Relaxed structures from a DFT study of interstitial H in amorphous InGaZnO4

They can include metastable forms and reference structures, such as a clean host or a free molecule. Learned potentials proposed many of the starting structures, and made any amorphous part.

A periodic cell (24 Ga, 1 H, 24 In, 96 O and 24 Zn atoms, charge -1), relaxed in r2SCAN:
169
Lattice="12.9211 0 0 0 12.9211 0 0 0 12.9211" pbc="T T T"
O 3.574 12.36 0.002
Zn 11.941 5.254 0.1
Ga 8.864 6.85 0.19
O 8.33 3.686 0.291
O 9.047 11.5 0.251
In 3.701 4.727 0.499
O 2.847 6.779 0.51
Ga 10.003 0.074 0.634
O 5.941 7.904 0.653
Ga 4.107 8.207 0.812
O 1.192 11.272 0.797
O 11.34 9.73 1.035
O 6.479 1.484 1.11
O 5.801 4.884 1.127
O 3.48 2.531 1.285
In 7.404 9.789 1.298
O 0.551 2.626 1.44
O 9.632 1.66 1.471
In 12.039 7.837 1.472
Ga 12.481 11.03 1.539
Ga 7.944 2.46 1.642
O 12.901 5.902 1.593
O 3.688 9.79 1.6
O 11.499 12.638 1.636
O 8.121 6.524 1.882
Ga 6.211 6.488 2.03
In 2.875 11.664 1.961
In 11.485 2.719 2.05
Zn 4.924 1.495 2.292
Ga 2.02 3.211 2.325
Zn 1.672 6.605 2.345
O 2.848 4.893 2.446
O 0.837 8.515 2.474
O 4.512 7.286 2.641
O 10.781 4.438 2.902
O 6.072 10.086 2.887
O 8.729 9.904 2.967
O 3.716 0.21 3.08
Zn 9.385 5.699 3.114
O 10.728 7.313 3.19
O 8.108 2.938 3.372
O 12.553 10.919 3.399
In 4.151 9.248 3.621
O 5.021 2.717 3.742
Zn 12.211 5.476 3.678
O 11.576 1.793 3.949
O 6.218 5.867 3.937
Ga 9.793 8.701 3.904
Ga 0.933 9.664 3.922
O 2.441 10.843 3.909
In 11.385 12.607 3.877
Zn 3.995 5.863 4.007
O 9.189 0.177 4.074
O 1.915 2.726 4.078
H 2.543 8.495 4.125
O 0.989 6.151 4.194
Ga 7.187 9.703 4.284
Zn 9.599 2.132 4.367
In 6.601 3.845 4.405
O 8.124 8.158 4.702
Ga 3.58 2.891 4.875
O 8.67 5.31 4.981
In 2.873 12.707 4.966
O 0.841 0.266 5.125
Ga 7.399 6.622 5.228
Ga 7.85 12.719 5.217
O 5.423 9.36 5.325
In 0.233 2.468 5.355
O 10.584 9.5 5.354
O 6.085 0.116 5.455
O 12.048 4.35 5.482
O 4.13 4.503 5.499
Ga 1.575 7.28 5.47
O 3.397 6.985 5.553
O 0.569 8.843 5.632
O 7.726 10.856 5.653
O 11.247 12.386 5.938
O 3.562 1.499 6.086
O 9.63 2.687 6.206
O 6.599 3.321 6.375
In 10.131 4.713 6.46
In 9.768 11.074 6.488
Zn 4.73 7.956 6.617
In 5.584 11.144 6.623
O 3.528 11.551 6.583
Ga 12.887 12.668 6.689
O 6.506 6.822 6.827
O 1.65 3.633 6.894
In 11.754 8.538 6.888
In 5.671 1.557 6.973
O 10.52 6.85 7.004
O 8.591 12.855 6.984
Zn 0.105 4.913 7.088
In 3.096 5.244 7.145
O 1.208 6.494 7.203
O 0.084 1.497 7.293
Zn 6.691 4.915 7.44
Ga 9.06 1.642 7.55
Zn 2.272 10.721 7.69
O 0.46 11.227 7.669
Zn 2.377 2.038 7.777
O 8.622 5.086 8.08
O 3.911 6.938 8.117
O 5.504 9.585 8.054
O 10.695 10.104 8.054
O 11.536 4.31 8.209
O 5.763 12.595 8.208
Zn 6.67 8.08 8.438
O 4.374 2.052 8.521
Ga 9.409 6.738 8.506
O 7.553 1.97 8.605
Zn 12.022 2.386 8.637
Zn 1.728 7.691 8.736
O 10.322 1.467 8.857
O 8.462 8.265 8.946
O 12.738 8.392 8.939
O 2.731 9.326 8.864
O 2.141 0.599 9.148
Zn 7.354 0.089 9.246
O 3.126 4.426 9.217
O 5.998 4.912 9.196
In 12.39 10.453 9.434
Zn 9.399 9.838 9.511
In 4.184 0.171 9.554
Zn 7.968 3.753 9.598
Ga 4.401 9.526 9.588
O 8.917 11.818 9.929
Ga 11.24 4.664 10.037
In 4.437 6.265 9.979
O 10.426 6.393 9.958
O 11.951 12.517 9.956
In 4.85 3.366 10.068
Ga 10.263 0.229 10.18
O 5.537 8.113 10.237
Ga 0.806 0.056 10.305
O 12.767 3.141 10.281
In 1.452 4.592 10.443
O 2.24 6.656 10.443
O 1.125 11.157 10.534
O 4.147 11.161 10.47
O 9.705 3.743 10.576
O 10.853 9.588 10.816
In 11.786 7.629 10.889
O 12.571 5.567 11.12
O 6.539 12.888 11.089
O 4.383 1.603 11.218
O 6.749 3.201 11.187
O 4.785 4.995 11.629
Zn 7.887 11.609 11.65
Zn 6.736 8.139 11.781
O 0.966 0.918 11.906
O 9.93 1.006 11.853
O 7.621 6.216 11.89
Ga 1.946 7.578 12.006
O 3.301 8.886 11.974
In 2.372 10.727 12.041
Zn 6.25 1.561 12.12
Zn 5.2 11.676 12.103
Ga 9.697 2.904 12.191
O 2.13 3.683 12.186
Zn 0.17 2.661 12.279
O 0.293 8.21 12.296
Ga 6.742 4.675 12.397
O 6.536 10.375 12.386
In 2.814 1.516 12.547
Zn 10.081 9.87 12.573
O 8.528 8.666 12.759
O 11.343 3.392 12.912
O 10.687 6.824 12.905

A periodic cell (24 Ga, 1 H, 24 In, 96 O and 24 Zn atoms, charge -1), relaxed in HSE06:
169
Lattice="12.9211 0 0 0 12.9211 0 0 0 12.9211" pbc="T T T"
O 3.566 12.347 0.001
Zn 11.931 5.273 0.097
Ga 8.856 6.857 0.196
O 9.082 11.514 0.232
O 8.324 3.662 0.277
In 3.692 4.735 0.492
O 2.854 6.786 0.511
Ga 10.024 0.085 0.622
O 5.931 7.903 0.66
Ga 4.103 8.209 0.829
O 1.2 11.271 0.813
O 11.365 9.729 1.021
O 6.479 1.488 1.116
O 5.785 4.889 1.106
O 3.468 2.514 1.28
In 7.382 9.77 1.307
O 0.542 2.631 1.443
O 9.644 1.659 1.474
In 12.028 7.841 1.482
Ga 12.488 11.03 1.547
Ga 7.952 2.45 1.64
O 12.884 5.918 1.597
O 3.694 9.781 1.63
O 11.505 12.633 1.632
O 8.111 6.504 1.877
In 11.488 2.727 2.05
Ga 6.207 6.474 2.029
In 2.884 11.646 1.969
Zn 4.916 1.496 2.3
Ga 2.019 3.205 2.318
Zn 1.656 6.607 2.348
O 2.835 4.886 2.424
O 0.814 8.52 2.489
O 4.529 7.277 2.653
O 10.784 4.431 2.901
O 6.068 10.073 2.891
O 8.716 9.898 2.961
O 3.725 0.183 3.084
Zn 9.387 5.697 3.119
O 10.71 7.323 3.18
O 8.101 2.939 3.367
O 12.54 10.931 3.403
In 4.149 9.237 3.635
O 5 2.726 3.746
Zn 12.209 5.475 3.68
O 11.581 1.787 3.939
O 6.229 5.833 3.939
Ga 9.771 8.697 3.903
Ga 0.918 9.675 3.925
O 2.425 10.844 3.911
In 11.359 12.614 3.853
Zn 3.991 5.866 4.017
O 9.188 0.184 4.077
O 1.908 2.735 4.074
H 2.547 8.489 4.103
O 0.986 6.153 4.2
Ga 7.178 9.705 4.288
Zn 9.603 2.141 4.369
In 6.591 3.82 4.402
O 8.098 8.149 4.675
Ga 3.564 2.898 4.883
O 8.693 5.323 4.996
In 2.88 12.706 4.961
O 0.872 0.283 5.143
Ga 7.4 6.609 5.221
Ga 7.864 12.71 5.228
In 0.233 2.461 5.349
O 5.417 9.38 5.327
O 10.561 9.47 5.363
O 6.108 0.116 5.483
O 12.04 4.333 5.484
O 4.093 4.512 5.506
Ga 1.568 7.277 5.475
O 3.388 7 5.554
O 0.558 8.835 5.631
O 7.738 10.853 5.649
O 11.267 12.347 5.9
O 3.576 1.5 6.082
O 9.61 2.692 6.212
O 6.565 3.329 6.369
In 10.132 4.707 6.471
In 9.785 11.063 6.473
Zn 4.733 7.949 6.614
In 5.582 11.152 6.626
O 3.536 11.553 6.567
Ga 12.884 12.675 6.674
O 6.513 6.825 6.818
O 1.653 3.624 6.894
In 11.748 8.533 6.889
In 5.67 1.56 6.977
O 10.539 6.843 7.018
O 8.629 12.839 6.975
Zn 0.107 4.901 7.077
In 3.082 5.244 7.154
O 1.212 6.487 7.205
O 0.043 1.502 7.271
Zn 6.695 4.921 7.447
Ga 9.077 1.624 7.551
Zn 2.268 10.732 7.675
O 0.463 11.256 7.681
Zn 2.397 2.039 7.773
O 5.524 9.593 8.049
O 10.704 10.109 8.043
O 8.626 5.089 8.085
O 3.918 6.917 8.114
O 11.535 4.317 8.211
O 5.756 12.6 8.213
Zn 6.686 8.088 8.433
O 4.387 2.053 8.527
Ga 9.422 6.734 8.511
O 7.569 1.959 8.593
Zn 12.019 2.396 8.638
Zn 1.729 7.695 8.74
O 2.752 9.325 8.828
O 10.327 1.457 8.864
O 8.476 8.261 8.94
O 12.739 8.407 8.933
O 2.148 0.593 9.141
O 3.109 4.422 9.223
O 5.981 4.907 9.193
Zn 7.345 0.091 9.259
In 12.393 10.456 9.429
Zn 9.416 9.84 9.505
In 4.184 0.179 9.554
Zn 7.978 3.737 9.599
Ga 4.409 9.536 9.566
O 8.917 11.824 9.939
Ga 11.253 4.67 10.036
In 4.438 6.264 9.973
O 10.446 6.399 9.958
O 11.957 12.509 9.971
In 4.838 3.375 10.068
Ga 10.27 0.222 10.185
O 5.523 8.117 10.233
Ga 0.816 0.047 10.297
O 12.78 3.16 10.276
O 2.251 6.664 10.45
O 4.151 11.166 10.45
In 1.46 4.602 10.464
O 1.127 11.152 10.537
O 9.719 3.749 10.577
O 10.862 9.583 10.813
In 11.795 7.634 10.885
O 12.578 5.571 11.119
O 6.537 12.895 11.103
O 4.373 1.607 11.211
O 6.733 3.212 11.181
O 4.766 4.998 11.619
Zn 7.886 11.628 11.672
Zn 6.721 8.135 11.79
O 0.987 0.925 11.886
O 9.95 1.018 11.85
O 7.614 6.218 11.901
Ga 1.953 7.586 12.01
O 3.281 8.911 12.006
In 2.358 10.74 12.05
Zn 6.244 1.574 12.123
Zn 5.195 11.665 12.087
Ga 9.71 2.911 12.188
O 2.134 3.686 12.194
Zn 0.175 2.66 12.276
O 0.292 8.192 12.287
Ga 6.737 4.676 12.392
O 6.544 10.386 12.408
In 2.82 1.51 12.544
Zn 10.084 9.863 12.581
O 8.519 8.67 12.777
O 11.348 3.401 12.915
O 10.675 6.834 12.911

A periodic cell (24 Ga, 1 H, 24 In, 96 O and 24 Zn atoms, charge -1), relaxed in r2SCAN:
169
Lattice="12.9211 0 0 0 12.9211 0 0 0 12.9211" pbc="T T T"
Zn 12.096 5.221 0.044
O 3.171 6.815 0.064
Ga 8.959 6.776 0.134
O 3.653 12.405 0.059
O 8.36 3.726 0.292
O 9.05 11.556 0.26
In 3.726 4.696 0.366
Ga 9.934 0.156 0.636
O 3.72 9.859 0.723
O 5.945 7.76 0.932
O 1.268 11.27 0.914
O 5.84 4.744 1.004
Ga 4.123 8.114 1.001
O 11.455 9.791 0.984
O 6.485 1.547 1.196
O 3.515 2.53 1.304
In 7.178 9.553 1.335
O 0.578 2.542 1.419
In 12.071 7.861 1.435
O 9.581 1.716 1.544
O 0.087 5.956 1.54
Ga 12.506 11.151 1.527
O 11.462 12.723 1.616
Ga 7.904 2.602 1.72
O 8.314 6.296 1.815
Ga 6.487 6.228 1.875
In 3.095 11.442 1.948
In 11.52 2.63 2.008
Ga 2.023 3.223 2.256
O 2.79 4.93 2.258
Zn 4.916 1.546 2.387
Zn 1.67 6.732 2.393
O 0.775 8.544 2.604
O 3.5 7.584 2.674
O 10.989 4.418 2.834
O 10.683 7.498 3.026
O 5.781 9.869 2.963
O 8.483 9.915 2.955
O 3.767 0.085 3.073
Zn 9.639 5.735 3.105
O 8.087 3.164 3.448
O 12.496 11.039 3.401
O 5.693 6.306 3.524
Zn 12.392 5.286 3.734
O 5.012 2.878 3.77
Zn 3.803 5.815 3.78
Ga 9.662 8.748 3.835
In 11.174 12.614 3.831
O 2.489 10.541 3.884
O 9.069 0.249 4.027
O 11.538 1.772 3.96
O 1.88 2.786 4.027
In 4.048 9.075 4.016
Ga 0.728 9.732 3.966
Zn 9.586 2.216 4.332
H 6.14 5.948 4.348
O 1.082 6.104 4.256
Ga 7.028 9.585 4.348
O 8.025 8.021 4.556
Ga 3.532 2.974 4.856
In 6.694 3.348 5.007
O 9.374 5.593 5.01
In 2.96 12.688 4.954
Ga 7.743 12.661 5.145
O 0.933 0.198 5.153
In 0.252 2.361 5.326
O 10.446 9.515 5.328
O 3.825 4.714 5.38
O 3.202 7.751 5.444
O 5.955 12.865 5.386
O 5.467 9.33 5.546
O 12.144 4.266 5.556
O 6.689 5.375 5.646
Ga 1.444 7.288 5.557
O 0.414 8.833 5.624
O 7.708 10.807 5.623
Ga 8.087 6.644 5.716
O 11.202 12.34 5.881
O 3.55 1.541 6.019
O 9.428 2.779 6.176
In 9.683 11.097 6.5
In 10.281 4.685 6.63
O 3.486 11.495 6.561
Ga 12.841 12.626 6.64
In 5.57 11.161 6.696
In 5.737 1.555 6.916
In 11.607 8.644 6.933
O 8.531 12.873 6.891
O 1.686 3.525 6.96
Zn 4.254 8.363 6.994
Zn 0.217 4.815 7.128
O 12.845 1.455 7.221
In 3.096 5.111 7.241
O 1.33 6.431 7.245
O 10.42 6.992 7.189
O 7.573 7.242 7.429
Ga 9.021 1.625 7.504
Zn 6.262 5.608 7.485
O 0.338 11.145 7.615
Zn 2.435 1.928 7.747
Zn 2.163 10.729 7.652
O 4.487 6.597 7.847
O 10.556 10.159 8.12
O 8.871 5.011 8.212
O 5.339 9.715 8.239
O 5.787 12.636 8.206
O 11.686 4.3 8.327
O 2.837 9.06 8.359
O 4.4 2.017 8.467
O 7.505 1.974 8.54
Ga 9.118 6.874 8.574
Zn 6.686 8.501 8.631
Zn 12.028 2.34 8.699
O 10.258 1.536 8.838
Zn 1.49 7.73 8.801
O 2.164 0.493 9.02
O 12.643 8.476 8.982
O 3.218 4.391 9.234
O 6.143 4.817 9.161
Zn 7.302 0.164 9.345
Zn 7.94 3.768 9.454
In 12.343 10.575 9.503
In 4.19 0.151 9.559
O 8.262 8.425 9.703
Zn 9.378 9.966 9.684
Ga 4.108 9.454 9.776
Ga 10.949 4.885 9.934
In 4.953 3.281 10.016
In 4.436 6.21 9.969
O 10.272 6.594 10
O 8.886 11.929 9.976
O 11.931 12.646 9.953
Ga 10.232 0.319 10.194
O 0.314 2.547 10.195
O 2.17 6.521 10.239
Ga 0.801 0.278 10.276
O 5.387 8.062 10.305
In 1.419 4.399 10.36
O 4.08 11.195 10.478
O 1.13 11.296 10.457
O 9.657 3.772 10.58
In 11.728 7.691 10.932
O 10.897 9.695 10.919
O 12.487 5.351 10.956
O 2.838 9.013 11.134
O 4.377 1.598 11.197
O 6.815 3.079 11.165
O 6.481 12.836 11.159
O 4.863 4.884 11.528
Zn 7.041 8.17 11.487
Zn 7.851 11.61 11.718
Ga 1.984 7.542 11.786
O 9.907 1.081 11.872
O 7.628 6.212 11.884
O 1.045 0.748 12.04
In 2.308 10.81 12.049
Zn 5.155 11.496 12.139
Zn 6.217 1.512 12.205
Ga 9.716 2.961 12.197
O 2.128 3.67 12.18
Zn 0.218 2.518 12.285
Ga 6.791 4.6 12.279
O 0.323 8.024 12.295
O 6.568 10.231 12.35
In 2.872 1.453 12.602
Zn 10.032 9.911 12.689
O 10.774 6.774 12.84
O 11.415 3.354 12.869
O 8.572 8.602 12.874

A periodic cell (24 Ga, 1 H, 24 In, 96 O and 24 Zn atoms, charge -1), relaxed in HSE06:
169
Lattice="12.9211 0 0 0 12.9211 0 0 0 12.9211" pbc="T T T"
Zn 12.083 5.25 0.039
O 3.146 6.822 0.1
Ga 8.954 6.791 0.141
O 3.629 12.395 0.057
O 9.1 11.575 0.231
O 8.346 3.688 0.28
In 3.714 4.709 0.353
Ga 9.973 0.168 0.625
O 3.689 9.85 0.777
O 1.264 11.283 0.915
O 5.822 4.749 0.98
O 5.926 7.752 0.957
Ga 4.108 8.109 1.039
O 11.472 9.787 0.968
O 6.483 1.54 1.201
O 3.496 2.499 1.296
In 7.14 9.538 1.339
O 0.565 2.557 1.407
In 12.069 7.869 1.44
O 9.602 1.712 1.549
O 0.082 5.986 1.527
Ga 12.508 11.144 1.532
O 11.475 12.715 1.622
Ga 7.915 2.574 1.718
O 8.309 6.272 1.803
Ga 6.486 6.214 1.865
In 11.521 2.657 2.006
In 3.073 11.449 1.96
Ga 2.021 3.204 2.246
O 2.784 4.909 2.242
Zn 4.905 1.546 2.39
Zn 1.662 6.735 2.401
O 0.761 8.548 2.612
O 3.501 7.571 2.713
O 11.004 4.433 2.833
O 8.451 9.898 2.941
O 10.658 7.52 3.004
O 5.762 9.85 2.974
O 3.768 0.065 3.088
Zn 9.65 5.75 3.105
O 12.491 11.04 3.402
O 8.069 3.119 3.453
O 5.702 6.246 3.512
O 4.984 2.876 3.78
Zn 12.397 5.281 3.764
Zn 3.813 5.769 3.75
Ga 9.635 8.751 3.83
In 11.189 12.626 3.822
O 11.546 1.776 3.946
O 2.475 10.537 3.884
O 9.085 0.229 4.043
O 1.868 2.788 4.024
In 4.033 9.086 4.032
Ga 0.718 9.733 3.971
Zn 9.582 2.194 4.344
H 6.147 5.905 4.336
O 1.082 6.118 4.264
Ga 7.014 9.585 4.352
O 8.008 8.018 4.557
Ga 3.51 2.975 4.872
In 6.671 3.325 4.995
O 9.385 5.6 5.015
In 2.955 12.699 4.959
O 0.94 0.206 5.162
Ga 7.757 12.651 5.16
In 0.245 2.357 5.321
O 10.43 9.499 5.321
O 3.803 4.716 5.385
O 5.976 12.864 5.412
O 3.172 7.819 5.476
O 5.459 9.354 5.549
O 12.143 4.253 5.557
O 6.701 5.346 5.634
Ga 1.439 7.298 5.563
O 0.387 8.828 5.625
O 7.721 10.802 5.616
Ga 8.078 6.632 5.703
O 11.226 12.313 5.86
O 3.545 1.539 6.026
O 9.458 2.761 6.188
In 9.7 11.092 6.476
O 3.484 11.497 6.543
In 10.271 4.674 6.628
Ga 12.844 12.633 6.643
In 5.558 11.172 6.699
In 5.742 1.558 6.928
In 11.587 8.633 6.923
O 8.563 12.858 6.892
O 1.694 3.526 6.963
Zn 4.251 8.372 7.01
Zn 0.217 4.802 7.127
O 12.841 1.462 7.211
In 3.089 5.114 7.244
O 1.333 6.425 7.242
O 10.423 6.988 7.186
O 7.573 7.232 7.413
Ga 9.046 1.608 7.511
Zn 6.269 5.601 7.475
Zn 2.173 10.713 7.636
O 0.362 11.181 7.644
Zn 2.436 1.929 7.762
O 4.488 6.59 7.837
O 10.565 10.16 8.097
O 8.856 5.013 8.192
O 5.345 9.725 8.236
O 5.779 12.642 8.211
O 11.668 4.313 8.313
O 2.842 9.067 8.389
O 4.406 2.018 8.477
O 7.529 1.96 8.536
Ga 9.123 6.866 8.559
Zn 6.689 8.496 8.606
Zn 12.047 2.352 8.706
O 10.284 1.515 8.843
Zn 1.49 7.727 8.796
O 12.642 8.476 8.964
O 2.165 0.497 9.058
O 6.128 4.803 9.149
O 3.211 4.405 9.232
Zn 7.305 0.156 9.347
Zn 7.937 3.765 9.442
In 12.344 10.549 9.495
In 4.194 0.163 9.565
O 8.267 8.433 9.676
Zn 9.392 9.972 9.668
Ga 4.126 9.462 9.784
Ga 10.965 4.894 9.931
In 4.45 6.212 9.948
In 4.932 3.293 10.021
O 10.277 6.597 9.984
O 8.893 11.932 9.989
O 11.945 12.616 9.962
Ga 10.251 0.307 10.2
O 0.291 2.67 10.204
O 2.194 6.539 10.243
Ga 0.82 0.177 10.294
O 5.404 8.057 10.284
In 1.432 4.442 10.382
O 1.119 11.233 10.503
O 4.085 11.207 10.47
O 9.666 3.785 10.572
In 11.729 7.687 10.926
O 10.898 9.68 10.906
O 12.488 5.399 10.951
O 4.369 1.603 11.197
O 6.791 3.094 11.156
O 2.898 9.011 11.173
O 6.487 12.854 11.166
Zn 7.073 8.152 11.448
O 4.848 4.904 11.517
Zn 7.85 11.632 11.745
Ga 1.998 7.553 11.79
O 9.946 1.095 11.868
O 7.633 6.206 11.893
O 1.043 0.776 12.006
In 2.324 10.781 12.081
Zn 5.156 11.532 12.127
Zn 6.216 1.533 12.206
Ga 9.724 2.972 12.184
O 2.145 3.686 12.18
Zn 0.207 2.541 12.256
Ga 6.786 4.601 12.274
O 0.332 8.033 12.264
O 6.56 10.272 12.392
In 2.864 1.448 12.589
Zn 10.035 9.902 12.691
O 10.764 6.802 12.837
O 11.406 3.381 12.874
O 8.547 8.608 12.869

A periodic cell (24 Ga, 24 In, 96 O and 24 Zn atoms), relaxed in r2SCAN:
168
Lattice="12.9211 0 0 0 12.9211 0 0 0 12.9211" pbc="T T T"
O 3.148 6.839 0.136
Ga 9.005 6.761 0.06
O 9.004 11.576 0.139
O 3.572 12.385 0.093
O 8.412 3.68 0.209
In 3.755 4.688 0.375
Ga 9.941 0.128 0.574
O 3.861 9.89 0.838
O 5.911 4.67 0.948
O 5.983 7.749 0.887
O 1.204 11.175 0.864
Ga 4.172 8.112 1.036
O 11.388 9.728 0.961
O 6.494 1.501 1.148
O 3.567 2.517 1.343
In 7.251 9.528 1.321
O 0.657 2.449 1.395
In 12.091 7.818 1.394
O 9.626 1.685 1.504
O 0.117 5.904 1.515
Ga 12.445 11.072 1.508
Ga 7.948 2.542 1.607
O 11.449 12.665 1.57
O 8.364 6.292 1.738
Ga 6.53 6.211 1.783
In 11.578 2.614 1.954
In 2.975 11.44 1.961
Ga 2.055 3.214 2.262
O 2.847 4.914 2.268
Zn 4.946 1.455 2.392
Zn 1.724 6.705 2.355
O 0.816 8.521 2.541
O 3.6 7.574 2.726
O 11.014 4.37 2.827
O 8.544 9.878 2.945
Zn 9.68 5.716 3.033
O 10.742 7.452 3.026
O 5.838 9.832 2.951
O 3.768 0.033 3.104
O 8.071 3.174 3.313
O 12.486 11.005 3.376
O 5.864 5.955 3.451
Zn 12.44 5.29 3.67
Zn 3.912 5.892 3.791
Ga 9.68 8.675 3.829
In 11.172 12.622 3.776
O 11.562 1.768 3.899
O 5.066 2.666 3.92
Ga 0.705 9.681 3.936
O 2.457 10.527 3.881
O 9.085 0.305 3.987
O 1.906 2.778 4.034
In 4.066 9.13 4.029
Zn 9.58 2.295 4.244
In 6.471 4.124 4.201
O 1.151 6.083 4.22
Ga 7.064 9.579 4.333
O 8.011 7.994 4.552
Ga 3.517 2.968 4.903
O 9.319 5.574 4.925
In 2.936 12.646 4.984
O 0.934 0.225 5.106
Ga 7.819 12.702 5.143
In 0.226 2.359 5.294
O 10.446 9.472 5.309
O 6.064 0.129 5.408
O 3.944 4.702 5.364
O 12.195 4.295 5.511
Ga 1.473 7.27 5.529
O 3.227 7.778 5.459
O 5.489 9.364 5.54
Ga 7.971 6.558 5.646
O 0.383 8.762 5.556
O 7.701 10.853 5.583
O 11.194 12.332 5.821
O 6.862 5.076 5.938
O 3.623 1.529 6.062
O 9.609 2.77 6.102
In 9.704 11.062 6.456
In 10.305 4.729 6.55
O 3.49 11.495 6.598
Ga 12.836 12.614 6.577
In 5.567 11.145 6.68
O 1.775 3.502 6.916
In 11.63 8.606 6.896
O 8.586 12.861 6.914
In 5.65 1.422 6.983
Zn 0.274 4.792 7.096
O 10.461 6.947 7.146
Zn 4.134 8.47 7.056
O 12.853 1.44 7.198
In 3.131 5.135 7.218
O 1.368 6.432 7.233
Ga 9.088 1.662 7.397
O 7.58 7.226 7.391
O 0.368 11.154 7.536
Zn 6.205 5.682 7.562
Zn 2.495 1.915 7.778
O 4.454 6.655 7.869
O 10.551 10.12 8.077
Zn 2.231 11.136 8.084
O 7.417 2.051 8.188
O 5.332 9.715 8.249
O 5.813 12.567 8.192
O 11.737 4.279 8.275
O 9.011 4.997 8.263
O 4.455 2.027 8.537
Ga 9.138 6.891 8.519
O 2.816 9.196 8.455
Zn 6.688 8.508 8.581
Zn 11.995 2.337 8.653
O 10.19 1.574 8.845
Zn 1.52 7.786 8.779
O 2.335 0.37 8.945
O 12.649 8.473 8.94
Zn 7.455 0.147 9.117
O 3.198 4.411 9.225
O 6.143 4.879 9.229
Zn 7.926 3.805 9.402
In 12.317 10.593 9.384
O 8.26 8.426 9.651
Zn 9.379 9.966 9.666
In 4.432 0.154 9.754
Ga 10.894 4.912 9.813
Ga 4.114 9.477 9.84
O 8.917 11.921 9.925
O 11.968 12.669 9.88
In 4.409 6.257 9.995
O 10.286 6.642 9.965
Ga 0.844 0.378 10.124
O 0.404 2.419 10.101
In 4.934 3.339 10.054
Ga 10.261 0.299 10.158
O 1.206 11.305 10.174
O 2.198 6.591 10.263
O 5.38 8.09 10.345
In 1.418 4.409 10.35
O 9.669 3.775 10.54
O 4.124 11.197 10.583
O 6.519 0.076 10.88
O 12.484 5.299 10.873
In 11.754 7.713 10.884
O 10.931 9.725 10.871
O 6.839 3.078 11.083
O 4.379 1.672 11.279
O 2.857 9.115 11.281
Zn 7.077 8.136 11.436
O 4.844 4.919 11.541
Zn 7.703 11.712 11.652
O 9.974 1.071 11.829
O 7.662 6.19 11.83
Ga 2.007 7.601 11.823
O 1.124 0.636 11.946
In 2.155 10.984 11.94
Ga 9.793 2.946 12.131
Zn 6.246 1.497 12.154
Zn 0.266 2.436 12.239
O 2.117 3.646 12.171
Ga 6.851 4.573 12.223
O 0.314 8.003 12.285
O 6.595 10.263 12.37
Zn 4.923 11.078 12.448
Zn 10.013 9.938 12.612
In 2.867 1.457 12.654
O 11.498 3.313 12.817
O 10.816 6.742 12.791
O 8.588 8.586 12.797
Zn 12.154 5.208 12.886
